Relaxed structures: Fm-3m LaS(100) on Pm-3m TbHg(100)

4 cells of LaS(100) on 5 of TbHg(100), with [01-1] along [012]; the film is strained by −0.4% and −0.4% in the plane and +0.3% along its normal. The learned potential PET-MAD placed the film on the substrate, for up to three pairs of terminations. DFT then relaxed up to 6 Å on each side of the interface, with the rest of the substrate held and the rest of the film rigid, and the same atoms of each slab alone.

The interface (20 Hg, 16 La, 16 S and 20 Tb atoms), relaxed in r2SCAN+rVV10:
72
Lattice="3.6946 7.3893 0 -7.3893 3.6946 0 0 0 38.4" pbc="T T F"
Hg -1.849 1.84 6.925
Hg -5.544 5.535 6.925
Hg -1.849 5.535 6.925
Hg 1.845 5.535 6.925
Hg -1.849 9.229 6.925
Tb -3.695 3.689 8.576
Tb -0.001 3.689 8.576
Tb -3.696 7.384 8.576
Tb -0.001 7.384 8.576
Tb -3.695 11.079 8.576
Hg -1.845 1.853 10.456
Hg -5.54 5.548 10.456
Hg -1.845 5.548 10.456
Hg 1.849 5.548 10.456
Hg -1.845 9.242 10.456
Tb 0 0 12.302
Tb -3.695 3.695 12.302
Tb 0 3.695 12.302
Tb -3.695 7.389 12.302
Tb 0 7.389 12.302
Hg -1.847 1.847 14.149
Hg -5.542 5.542 14.149
Hg -1.847 5.542 14.149
Hg 1.847 5.542 14.149
Hg -1.847 9.237 14.149
Tb 0.018 7.394 15.793
Tb -0.044 0.173 16.002
Tb -3.828 3.628 16.034
Tb 0.103 3.741 15.981
Tb -3.643 7.274 16.007
Hg -1.904 5.238 17.831
Hg 2.162 5.522 17.793
Hg -2.27 9.361 17.904
Hg -1.74 2.312 17.994
Hg -5.554 5.565 18.255
Tb -0.01 7.458 18.802
Tb -0.457 0.381 19.792
Tb -4.143 3.263 19.822
Tb 0.44 4.194 19.78
Tb -3.229 6.973 19.802
S -0.891 0.905 22.487
S -4.563 2.787 22.511
La -1.822 3.701 22.529
S 0.92 4.616 22.485
La -5.517 5.55 22.472
S -2.757 6.503 22.495
La 0.025 7.394 22.467
La -3.661 9.246 22.543
La -0.891 0.927 25.423
La -4.584 2.781 25.428
S -1.815 3.701 25.409
La 0.951 4.627 25.417
S -5.511 5.551 25.399
La -2.74 6.475 25.421
S 0.031 7.4 25.401
S -3.663 9.242 25.416
S -0.893 0.932 28.336
S -4.588 2.78 28.336
La -1.815 3.704 28.345
S 0.954 4.627 28.336
La -5.51 5.551 28.345
S -2.74 6.474 28.336
La 0.032 7.399 28.345
La -3.662 9.246 28.345
La -0.893 0.933 31.146
La -4.587 2.78 31.146
La 0.954 4.627 31.146
La -2.74 6.475 31.146
S -1.815 3.703 31.397
S -5.51 5.55 31.397
S 0.032 7.397 31.397
S -3.663 9.245 31.397

The strained slab of Fm-3m LaS(100) alone (16 La and 16 S atoms), relaxed in r2SCAN+rVV10:
32
Lattice="3.6946 7.3893 0 -7.3893 3.6946 0 0 0 22.4" pbc="T T F"
S -0.879 0.936 6.699
S -4.573 2.783 6.698
S 0.969 4.631 6.698
S -2.726 6.478 6.698
La -1.802 3.707 6.965
La -5.497 5.554 6.965
La 0.045 7.401 6.965
La -3.649 9.249 6.965
La -4.573 2.782 9.75
La 0.969 4.629 9.75
La -0.878 0.935 9.75
S -1.802 3.706 9.759
S -5.496 5.553 9.759
La -2.726 6.477 9.75
S 0.046 7.4 9.759
S -3.649 9.248 9.759
S -0.879 0.933 12.655
S -4.573 2.78 12.655
La -1.801 3.705 12.664
S 0.969 4.628 12.655
La -5.495 5.552 12.664
S -2.726 6.475 12.655
La 0.046 7.399 12.664
La -3.648 9.247 12.664
La -0.879 0.933 15.466
La -4.573 2.781 15.466
La 0.969 4.628 15.466
La -2.726 6.475 15.466
S -1.801 3.704 15.716
S -5.496 5.551 15.716
S 0.046 7.398 15.716
S -3.648 9.245 15.716

The interface (20 Hg, 16 La, 16 S and 20 Tb atoms), relaxed in r2SCAN+rVV10:
72
Lattice="3.6946 7.3893 0 -7.3893 3.6946 0 0 0 38.4" pbc="T T F"
Tb -3.693 3.691 6.943
Tb 0.001 3.691 6.943
Tb -3.693 7.385 6.943
Tb 0.001 7.385 6.943
Tb -3.693 11.08 6.943
Hg -1.847 1.851 8.605
Hg -5.542 5.545 8.605
Hg -1.847 5.545 8.605
Hg 1.847 5.545 8.605
Hg -1.847 9.24 8.605
Tb -3.694 3.691 10.582
Tb 0.001 3.691 10.582
Tb -3.694 7.386 10.582
Tb 0.001 7.386 10.582
Tb -3.694 11.081 10.582
Hg -1.847 1.847 12.388
Hg -5.542 5.542 12.388
Hg -1.847 5.542 12.388
Hg 1.847 5.542 12.388
Hg -1.847 9.237 12.388
Tb 0 0 14.236
Tb -3.695 3.695 14.236
Tb 0 3.695 14.236
Tb -3.695 7.389 14.236
Tb 0 7.389 14.236
Hg -1.832 1.871 16.034
Hg 1.83 5.54 16.023
Hg -5.525 5.52 16.069
Hg -1.863 5.552 16.083
Hg -1.85 9.224 16.064
Tb -3.705 11.051 17.825
Tb -3.683 3.66 17.912
Tb 0.021 3.69 17.872
Tb -3.758 7.407 17.894
Tb 0.035 7.435 17.857
Hg -1.831 5.594 19.35
Hg -5.595 5.488 19.533
Hg -1.804 1.799 19.581
Hg 1.855 5.537 19.612
Hg -1.85 9.238 19.565
La -3.621 10.854 22.096
La -5.47 7.148 22.317
La 0.038 8.973 22.305
La -1.794 5.273 22.4
S -0.853 2.518 22.685
S -4.559 4.35 22.692
S 0.987 6.229 22.682
S -2.732 8.066 22.692
S -3.638 10.832 25.327
S -1.79 5.29 25.389
S -5.486 7.137 25.365
S 0.057 8.984 25.362
La -0.866 2.506 25.556
La -4.572 4.364 25.555
La 0.993 6.215 25.555
La -2.716 8.072 25.556
S -0.868 2.519 28.41
S -4.563 4.366 28.41
La -1.79 5.29 28.419
S 0.979 6.213 28.41
La -5.485 7.138 28.419
S -2.715 8.06 28.41
La 0.057 8.985 28.419
La -3.637 10.832 28.419
La -0.868 2.519 31.221
La -4.563 4.366 31.221
La 0.979 6.214 31.221
La -2.715 8.061 31.221
S -1.79 5.289 31.471
S -5.485 7.136 31.471
S 0.057 8.984 31.471
S -3.638 10.831 31.471
